Relaxed structures: P42/mnm ZnF2(101) on P42/mnm SnO2(101)

1 cell of ZnF2(101) on 1 of SnO2(101), with [010] along [010]; the film is strained by +1.7% and +1.5% in the plane and −1.6% along its normal. The learned potential PET-MAD placed the film on the substrate, for up to three pairs of terminations. DFT then relaxed up to 6 Å on each side of the interface, with the rest of the substrate held and the rest of the film rigid, and the same atoms of each slab alone.

The interface (28 F, 28 O, 14 Sn and 14 Zn atoms), relaxed in r2SCAN+rVV10:
84
Lattice="4.7519 0 0 0 5.7317 0 0 0 50.4" pbc="T T F"
O 0.876 0.989 7.475
O 1.494 3.851 7.474
Sn 2.195 2.227 8.347
Sn 0.182 5.092 8.348
O 3.286 0.513 9.046
O 3.84 3.379 9.048
O 1.455 2.027 10.229
O 0.92 4.892 10.23
Sn 2.407 0.357 10.955
Sn 4.72 3.222 10.955
O 3.825 1.568 11.776
O 3.3 4.433 11.774
O 1.452 0.232 12.803
O 0.923 3.098 12.803
Sn 0 1.436 13.615
Sn 2.376 4.302 13.615
O 3.3 2.64 14.427
O 3.828 5.506 14.427
O 0.923 1.306 15.46
O 1.452 4.172 15.46
Sn 2.376 2.51 16.272
Sn 0 5.376 16.272
O 3.3 0.848 17.084
O 3.828 3.714 17.084
O 1.452 2.38 18.117
O 0.923 5.246 18.117
Sn 2.376 0.718 18.929
Sn 0 3.584 18.929
O 3.828 1.922 19.741
O 3.3 4.788 19.741
O 1.45 0.586 20.77
O 0.924 3.452 20.771
Sn 0.014 1.793 21.582
Sn 2.361 4.659 21.582
O 3.823 0.131 22.36
O 3.304 2.998 22.361
O 0.923 1.644 23.45
O 1.452 4.508 23.449
Sn 2.442 2.829 24.209
Sn 4.686 5.694 24.209
O 3.315 1.209 25.043
O 3.814 4.075 25.043
F 1.465 2.779 26.053
F 0.912 5.645 26.053
Zn 2.493 1.002 26.81
Zn 4.637 3.868 26.809
F 3.809 2.254 27.675
F 3.322 5.12 27.675
F 1.455 0.966 28.58
F 0.924 3.831 28.579
Zn 0.033 2.179 29.411
Zn 2.346 5.045 29.412
F 3.813 0.527 30.181
F 3.318 3.392 30.18
F 0.958 2.052 31.185
F 1.423 4.918 31.187
Zn 0.002 0.412 31.96
Zn 2.378 3.277 31.96
F 3.335 1.639 32.737
F 3.798 4.504 32.736
F 0.958 0.281 33.746
F 1.423 3.147 33.748
Zn 2.378 1.506 34.521
Zn 0.002 4.373 34.521
F 3.798 2.733 35.297
F 3.335 5.599 35.298
F 1.423 1.375 36.309
F 0.958 4.241 36.307
Zn 0.002 2.601 37.082
Zn 2.378 5.466 37.082
F 3.798 0.961 37.858
F 3.335 3.828 37.859
F 0.952 2.494 38.874
F 1.429 5.358 38.873
Zn 0.04 0.857 39.653
Zn 2.342 3.723 39.653
F 3.33 2.08 40.326
F 3.804 4.946 40.326
F 0.975 0.713 41.491
F 1.411 3.579 41.492
Zn 2.535 1.867 42.144
Zn 4.604 4.734 42.145
F 3.39 0.317 42.911
F 3.747 3.184 42.912

The strained slab of P42/mnm ZnF2(101) alone (28 F and 14 Zn atoms), relaxed in r2SCAN+rVV10:
42
Lattice="4.7519 0 0 0 5.7317 0 0 0 30.24" pbc="T T F"
F 1.365 2.702 6.731
F 1.016 5.569 6.734
Zn 2.225 1.153 7.499
Zn 0.157 4.016 7.5
F 3.35 5.164 8.15
F 3.785 2.295 8.15
F 1.43 0.93 9.316
F 0.952 3.795 9.317
Zn 4.718 2.152 9.988
Zn 2.415 5.018 9.988
F 3.81 0.511 10.765
F 3.327 3.379 10.765
F 0.96 2.046 11.781
F 1.424 4.912 11.783
Zn 0.004 0.406 12.556
Zn 2.38 3.271 12.557
F 3.336 1.632 13.333
F 3.799 4.497 13.333
F 0.96 0.274 14.342
F 1.424 3.14 14.344
Zn 2.38 1.499 15.118
Zn 0.004 4.366 15.117
F 3.799 2.726 15.894
F 3.336 5.592 15.894
F 1.424 1.369 16.905
F 0.96 4.234 16.903
Zn 0.004 2.594 17.678
Zn 2.38 5.459 17.679
F 3.799 0.955 18.455
F 3.336 3.821 18.455
F 0.954 2.487 19.47
F 1.43 5.351 19.469
Zn 0.041 0.85 20.249
Zn 2.344 3.716 20.25
F 3.332 2.073 20.923
F 3.805 4.939 20.923
F 0.977 0.706 22.088
F 1.413 3.572 22.088
Zn 2.537 1.861 22.741
Zn 4.605 4.728 22.741
F 3.392 0.311 23.508
F 3.748 3.177 23.509
